Relaxed structures: Fd-3m LaNi2(110) on R-3m KNdS2(10-14)

3 cells of LaNi2(110) on 3 of KNdS2(10-14), with [1-1-2] along [20-2-1]; the film is strained by −0.7% and −2.0% in the plane and +1.9% along its normal. The learned potential PET-MAD placed the film on the substrate, for up to three pairs of terminations. DFT then relaxed up to 6 Å on each side of the interface, with the rest of the substrate held and the rest of the film rigid, and the same atoms of each slab alone.

The interface (18 K, 30 La, 18 Nd, 60 Ni and 36 S atoms), relaxed in r2SCAN+rVV10:
162
Lattice="0 8.7373 0 -12.5163 0 0 0 0 43.2" pbc="T T F"
S -12.514 1.05 6.96
S -8.342 1.05 6.96
S -4.17 1.05 6.96
K -10.427 7.376 7.019
K -6.254 7.376 7.019
K -2.082 7.376 7.019
Nd -10.431 2.894 7.219
Nd -6.259 2.894 7.219
Nd -2.087 2.894 7.219
S -8.344 4.919 7.259
S -4.171 4.919 7.259
S 0.001 4.919 7.259
S -10.431 3.065 10.029
S -6.259 3.065 10.029
S -2.087 3.065 10.029
K -8.345 0.676 10.143
K -4.173 0.676 10.143
K -0.001 0.676 10.143
Nd -8.346 5.086 10.129
Nd -4.174 5.086 10.129
Nd -0.002 5.086 10.129
S -10.434 7.044 10.287
S -6.262 7.044 10.287
S -2.09 7.044 10.287
S -8.344 5.183 13.063
S -4.172 5.183 13.063
S 0 5.183 13.063
K -10.43 2.761 13.22
K -6.258 2.761 13.22
K -2.086 2.761 13.22
Nd -10.43 7.129 13.22
Nd -6.258 7.129 13.22
Nd -2.086 7.129 13.22
S -8.344 0.339 13.377
S -4.172 0.339 13.377
S 0 0.339 13.377
S -10.43 7.175 16.077
S -6.258 7.175 16.077
S -2.086 7.175 16.077
Nd -8.344 0.384 16.234
Nd -4.172 0.384 16.234
Nd 0 0.384 16.234
K -8.344 4.753 16.234
K -4.172 4.753 16.234
K 0 4.753 16.234
S -10.43 2.331 16.391
S -6.258 2.331 16.391
S -2.086 2.331 16.391
S -4.206 0.441 19.031
S -12.511 0.435 19.089
S -8.346 0.448 19.077
K -10.482 6.721 19.201
K -6.244 6.745 19.217
Nd -10.437 2.402 19.288
Nd -6.273 2.403 19.26
Nd -2.106 2.381 19.277
K -2.089 6.728 19.319
S -8.331 4.346 19.404
S -4.197 4.313 19.506
S -0.029 4.305 19.486
K -4.209 8.723 21.908
K -8.536 8.597 22.012
K -12.393 0.098 22.128
S -2.172 2.211 22.142
S -10.341 2.434 22.233
Nd -8.318 4.592 22.21
Nd -0.057 4.252 22.337
S -10.581 6.287 22.325
S -6.377 2.434 22.424
Nd -4.212 4.298 22.419
S -6.194 6.526 22.433
S -2.129 6.31 22.67
Ni -2.262 1.423 24.212
Ni -6.72 7.602 24.332
Ni -10.916 2.291 24.373
Ni -6.571 3.737 24.359
Ni -10.716 6.715 24.439
Ni -2.383 5.07 24.51
La -8.268 1.385 24.998
La -4.208 7.092 24.995
La -4.944 1.589 25.133
La -0.89 7.673 25.105
Ni -10.788 0.127 25.634
Ni -4.536 4.419 25.591
La -9.295 4.521 25.567
Ni -0.342 1.648 25.693
Ni -6.71 5.743 25.721
Ni -8.73 7.374 25.7
Ni -2.466 3.087 25.8
La -12.461 4.5 25.752
Ni -2.526 0.749 26.689
Ni -6.584 8.144 26.725
Ni -6.672 3.58 26.811
Ni -10.763 2.329 26.859
Ni -2.467 5.295 26.93
Ni -10.834 6.652 26.905
Ni -4.544 0.083 28
Ni -6.637 1.502 28.033
La -9.158 0.209 28.055
La -4.135 2.91 28.088
Ni -8.701 3.003 28.105
La -4.984 6.037 28.07
Ni -2.447 7.424 28.053
La -12.401 8.736 28.075
Ni -10.8 4.47 28.181
La -8.152 5.901 28.211
Ni -0.398 5.933 28.17
La -0.968 2.958 28.271
Ni -2.49 0.808 29.435
Ni -10.816 2.26 29.449
Ni -6.622 3.726 29.443
Ni -6.615 8.102 29.433
Ni -2.483 5.199 29.472
Ni -10.781 6.675 29.469
Ni -10.8 0.096 30.75
La -8.201 1.529 30.752
Ni -0.374 1.543 30.751
La -5.062 1.566 30.75
Ni -2.456 3.009 30.75
La -12.373 4.441 30.752
La -9.234 4.479 30.75
Ni -4.546 4.456 30.751
Ni -6.628 5.921 30.75
Ni -8.719 7.368 30.751
La -4.029 7.354 30.752
La -0.89 7.391 30.75
Ni -2.474 0.793 32.045
Ni -10.782 2.3 32.047
Ni -6.646 3.705 32.045
Ni -2.438 5.213 32.047
Ni -10.818 6.618 32.045
Ni -6.61 8.125 32.047
La -12.389 0.024 33.284
La -9.198 0.147 33.287
La -4.045 2.936 33.284
La -0.854 3.06 33.287
La -8.217 5.849 33.284
La -5.026 5.972 33.287
Ni -4.542 0.088 33.492
Ni -6.625 1.547 33.481
Ni -8.714 3 33.492
Ni -10.797 4.459 33.481
Ni -0.37 5.912 33.492
Ni -2.453 7.372 33.481
Ni -2.523 0.708 34.723
Ni -10.726 2.378 34.721
Ni -6.696 3.62 34.723
Ni -2.382 5.291 34.721
Ni -10.868 6.533 34.723
Ni -6.554 8.203 34.721
Ni -10.802 0.089 35.665
Ni -0.371 1.545 35.651
Ni -2.458 3.002 35.665
Ni -4.543 4.458 35.651
Ni -6.63 5.914 35.665
Ni -8.715 7.37 35.651
La -8.375 1.266 36.213
La -4.876 1.827 36.215
La -0.031 4.178 36.213
La -9.048 4.739 36.215
La -4.203 7.09 36.213
La -0.704 7.652 36.215

The strained slab of Fd-3m LaNi2(110) alone (30 La and 60 Ni atoms), relaxed in r2SCAN+rVV10:
90
Lattice="0 8.7373 0 -12.5163 0 0 0 0 25.92" pbc="T T F"
La -9.777 8.405 6.441
La -5.185 6.224 6.844
La -0.404 3.743 7.153
Ni -10.922 2.101 7.747
Ni -6.87 7.861 7.743
Ni -2.426 0.957 7.796
Ni -2.78 5.087 7.811
Ni -11.097 6.437 7.799
Ni -6.817 3.537 7.982
La -9.408 4.473 8.172
La -4.934 1.292 8.259
La -1.224 7.268 8.483
Ni -4.731 4.287 8.84
Ni -8.928 7.262 8.767
Ni -10.947 8.692 8.773
Ni -0.391 1.464 8.878
Ni -2.54 3.01 8.91
Ni -6.86 5.787 8.912
La -8.4 1.297 9.479
Ni -10.772 2.434 10.1
Ni -2.432 5.224 10.143
Ni -10.949 6.554 10.113
Ni -6.532 8.201 10.098
Ni -2.418 0.802 10.158
Ni -6.707 3.774 10.267
La -4.848 6.276 10.834
La -0.725 3.2 11.043
La -11.931 0.089 11.306
Ni -4.494 0.199 11.323
La -4.064 3.027 11.307
Ni -10.779 4.528 11.333
La -8.355 6.306 11.304
Ni -6.572 1.595 11.431
Ni -8.743 3.169 11.43
Ni -0.396 5.973 11.354
Ni -2.355 7.453 11.374
Ni -2.397 0.874 12.613
Ni -10.79 2.321 12.647
Ni -2.485 5.21 12.635
Ni -6.607 8.128 12.641
Ni -6.638 3.847 12.658
Ni -10.84 6.639 12.686
Ni -10.824 0.101 13.882
La -8.224 1.534 13.883
Ni -0.398 1.548 13.882
La -5.086 1.571 13.882
Ni -2.479 3.013 13.882
La -12.396 4.446 13.883
La -9.258 4.483 13.882
Ni -4.57 4.46 13.882
Ni -6.652 5.926 13.882
Ni -8.742 7.373 13.882
La -4.052 7.359 13.883
La -0.914 7.396 13.882
Ni -2.497 0.797 15.177
Ni -10.806 2.305 15.178
Ni -6.669 3.71 15.177
Ni -2.462 5.217 15.178
Ni -10.841 6.622 15.177
Ni -6.634 8.13 15.178
La -12.413 0.029 16.416
La -9.222 0.152 16.418
La -4.069 2.941 16.416
La -0.878 3.065 16.418
La -8.241 5.853 16.416
La -5.05 5.977 16.418
Ni -4.566 0.092 16.624
Ni -6.649 1.552 16.612
Ni -8.738 3.005 16.624
Ni -10.821 4.464 16.612
Ni -0.394 5.917 16.624
Ni -2.477 7.376 16.612
Ni -2.547 0.713 17.855
Ni -10.75 2.383 17.852
Ni -6.719 3.625 17.855
Ni -2.406 5.295 17.852
Ni -10.891 6.538 17.855
Ni -6.578 8.208 17.852
Ni -10.826 0.094 18.796
Ni -0.394 1.55 18.783
Ni -2.481 3.006 18.796
Ni -4.566 4.463 18.783
Ni -6.654 5.919 18.796
Ni -8.738 7.375 18.783
La -8.399 1.27 19.344
La -4.899 1.831 19.347
La -0.055 4.183 19.344
La -9.072 4.744 19.347
La -4.227 7.095 19.344
La -0.727 7.656 19.347

The interface (18 K, 30 La, 18 Nd, 60 Ni and 36 S atoms), relaxed in r2SCAN+rVV10:
162
Lattice="0 8.7373 0 -12.5163 0 0 0 0 43.2" pbc="T T F"
S -12.514 1.05 6.615
S -8.342 1.05 6.615
S -4.17 1.05 6.615
K -10.427 7.376 6.673
K -6.254 7.376 6.673
K -2.082 7.376 6.673
Nd -10.431 2.894 6.873
Nd -6.259 2.894 6.873
Nd -2.087 2.894 6.873
S -8.344 4.919 6.913
S -4.171 4.919 6.913
S 0.001 4.919 6.913
S -10.431 3.065 9.684
S -6.259 3.065 9.684
S -2.087 3.065 9.684
K -8.345 0.676 9.798
K -4.173 0.676 9.798
K -0.001 0.676 9.798
Nd -8.346 5.086 9.783
Nd -4.174 5.086 9.783
Nd -0.002 5.086 9.783
S -10.434 7.044 9.942
S -6.262 7.044 9.942
S -2.09 7.044 9.942
S -8.344 5.183 12.717
S -4.172 5.183 12.717
S 0 5.183 12.717
K -10.43 2.761 12.874
K -6.258 2.761 12.874
K -2.086 2.761 12.874
Nd -10.43 7.129 12.874
Nd -6.258 7.129 12.874
Nd -2.086 7.129 12.874
S -8.344 0.339 13.032
S -4.172 0.339 13.032
S 0 0.339 13.032
S -10.43 7.175 15.732
S -6.258 7.175 15.732
S -2.086 7.175 15.732
Nd -8.344 0.384 15.889
Nd -4.172 0.384 15.889
Nd 0 0.384 15.889
K -8.344 4.753 15.889
K -4.172 4.753 15.889
K 0 4.753 15.889
S -10.43 2.331 16.046
S -6.258 2.331 16.046
S -2.086 2.331 16.046
S 0 0.47 18.71
S -8.335 0.469 18.759
S -4.165 0.462 18.768
K -6.258 6.773 18.844
Nd -10.438 2.443 18.854
Nd -6.245 2.404 18.917
Nd -2.075 2.415 18.927
K -10.44 6.766 18.904
K -2.055 6.78 18.894
S -8.337 4.339 19.005
S -4.142 4.367 19.093
S -0.018 4.338 19.181
K -12.459 0.108 21.687
S -10.435 2.445 21.673
S -6.17 2.531 21.832
K -8.233 0.039 21.933
S -2.128 2.462 21.894
Nd -8.379 4.452 21.859
Nd -4.071 4.59 21.886
S -6.262 6.334 21.913
K -4.245 0.007 21.989
S -1.997 6.514 22.028
S -10.462 6.435 22.058
Nd -0.025 4.483 22.16
La -10.333 2.164 24.491
La -6.462 5.849 24.746
La -6.063 2.291 24.804
Ni -8.479 4.225 24.841
La -1.438 7.608 24.779
La -2.295 2.407 24.891
La -10.193 6.41 24.952
Ni -12.42 3.917 25.217
Ni -2.021 5.157 25.381
Ni -3.947 6.702 25.441
Ni -8.11 0.667 25.486
Ni -5.921 8.259 25.505
Ni -3.839 0.225 26.42
Ni -4.097 4.371 26.389
Ni -12.483 1.522 26.475
Ni -12.421 5.948 26.589
Ni -8.137 7.328 26.649
Ni -8.139 2.909 26.712
La -9.939 0.624 27.644
La -10.657 3.842 27.64
Ni -3.996 2.294 27.681
Ni -6.078 3.693 27.747
Ni -8.174 5.145 27.701
Ni -12.411 8.098 27.712
Ni -1.914 0.818 27.752
La -1.43 3.64 27.819
La -5.613 6.451 27.805
Ni -10.284 6.613 27.849
La -2.446 6.764 27.835
La -6.533 0.85 27.865
Ni -4.001 0.093 29.108
Ni -12.33 1.554 29.125
Ni -3.996 4.44 29.111
Ni -12.357 5.883 29.134
Ni -8.191 2.959 29.179
Ni -8.187 7.355 29.158
Ni -8.171 0.805 30.426
La -5.572 2.238 30.428
Ni -10.262 2.252 30.426
La -2.433 2.275 30.426
Ni -12.343 3.718 30.426
La -9.744 5.151 30.428
La -6.605 5.188 30.426
Ni -1.918 5.165 30.426
Ni -3.999 6.63 30.426
La -10.777 8.1 30.426
Ni -6.09 8.077 30.426
La -1.4 8.063 30.428
Ni -4.004 0.074 31.737
Ni -12.346 1.529 31.738
Ni -8.177 2.986 31.737
Ni -4.002 4.442 31.738
Ni -12.349 5.899 31.737
Ni -8.174 7.354 31.738
Ni -1.918 0.801 33.007
Ni -4.003 2.259 32.997
Ni -6.09 3.713 33.007
Ni -8.175 5.171 32.997
Ni -10.262 6.626 33.007
Ni -12.347 8.084 32.997
La -9.819 0.677 33.16
La -6.533 0.92 33.155
La -1.474 3.59 33.16
La -10.706 3.833 33.155
La -5.647 6.502 33.16
La -2.361 6.745 33.155
Ni -3.934 0.182 34.21
Ni -12.423 1.422 34.216
Ni -8.106 3.095 34.21
Ni -4.079 4.334 34.216
Ni -12.278 6.007 34.21
Ni -8.251 7.246 34.216
Ni -8.177 0.804 35.452
Ni -10.262 2.263 35.456
Ni -12.349 3.716 35.452
Ni -1.918 5.175 35.456
Ni -4.005 6.629 35.452
Ni -6.09 8.088 35.456
Ni -4.002 0.082 36.492
Ni -12.349 1.532 36.5
Ni -8.175 2.995 36.492
Ni -4.005 4.445 36.5
Ni -12.347 5.907 36.492
Ni -8.177 7.357 36.5
La -5.803 1.934 36.597
La -2.212 2.599 36.603
La -9.975 4.847 36.597
La -6.384 5.512 36.603
La -1.631 7.759 36.597
La -10.556 8.424 36.603

The strained slab of Fd-3m LaNi2(110) alone (30 La and 60 Ni atoms), relaxed in r2SCAN+rVV10:
90
Lattice="0 8.7373 0 -12.5163 0 0 0 0 25.6" pbc="T T F"
La -6.192 6.352 6.455
La -10.144 2.442 6.848
La -6.134 2.54 7.442
La -2.477 2.752 7.405
La -10.113 6.433 7.399
La -1.069 8.175 7.647
Ni -8.016 4.85 7.829
Ni -8.102 0.676 7.867
Ni -12.378 3.85 7.933
Ni -1.921 5.342 7.946
Ni -3.935 6.759 7.888
Ni -5.9 8.299 7.907
Ni -4.089 4.406 8.815
Ni -3.84 0.271 8.88
Ni -8.078 7.171 8.916
Ni -12.422 1.62 8.994
Ni -12.353 6.026 9.028
Ni -8.236 2.885 9.109
La -9.909 0.583 10.009
La -5.751 6.262 10.006
Ni -3.981 2.323 10.126
La -10.674 3.817 10.128
Ni -1.909 0.896 10.199
Ni -6.103 3.577 10.223
Ni -8.227 5.096 10.235
Ni -10.258 6.617 10.242
Ni -12.421 8.122 10.239
La -6.554 0.735 10.33
La -1.434 3.743 10.337
La -2.573 6.799 10.291
Ni -4.019 0.116 11.553
Ni -12.328 1.575 11.578
Ni -8.206 2.945 11.611
Ni -4.021 4.456 11.579
Ni -12.347 5.917 11.578
Ni -8.188 7.343 11.576
Ni -8.175 0.825 12.865
Ni -10.265 2.272 12.865
La -5.575 2.258 12.867
La -2.436 2.295 12.865
Ni -12.347 3.738 12.865
La -9.747 5.171 12.867
La -6.608 5.208 12.865
Ni -1.921 5.185 12.865
Ni -4.002 6.65 12.865
La -10.781 8.12 12.865
Ni -6.093 8.097 12.865
La -1.403 8.083 12.867
Ni -4.008 0.094 14.176
Ni -12.349 1.549 14.177
Ni -8.18 3.006 14.176
Ni -4.005 4.462 14.177
Ni -12.352 5.919 14.176
Ni -8.177 7.374 14.177
Ni -1.921 0.821 15.446
Ni -4.006 2.279 15.436
Ni -6.094 3.733 15.446
Ni -8.178 5.191 15.436
Ni -10.266 6.646 15.446
Ni -12.35 8.104 15.436
La -9.822 0.697 15.599
La -6.537 0.94 15.594
La -1.478 3.61 15.599
La -10.709 3.853 15.594
La -5.65 6.522 15.599
La -2.365 6.765 15.594
Ni -3.937 0.202 16.649
Ni -8.109 3.115 16.649
Ni -12.281 6.027 16.649
Ni -12.426 1.442 16.655
Ni -4.082 4.354 16.655
Ni -8.254 7.266 16.655
Ni -8.181 0.824 17.891
Ni -10.265 2.283 17.895
Ni -12.353 3.736 17.891
Ni -1.921 5.195 17.895
Ni -4.008 6.649 17.891
Ni -6.093 8.108 17.895
Ni -4.006 0.102 18.931
Ni -12.353 1.552 18.939
Ni -8.178 3.015 18.931
Ni -4.008 4.465 18.939
Ni -12.35 5.927 18.931
Ni -8.181 7.377 18.939
La -5.807 1.954 19.036
La -2.215 2.619 19.043
La -9.979 4.867 19.036
La -6.388 5.532 19.043
La -1.635 7.779 19.036
La -10.56 8.444 19.043
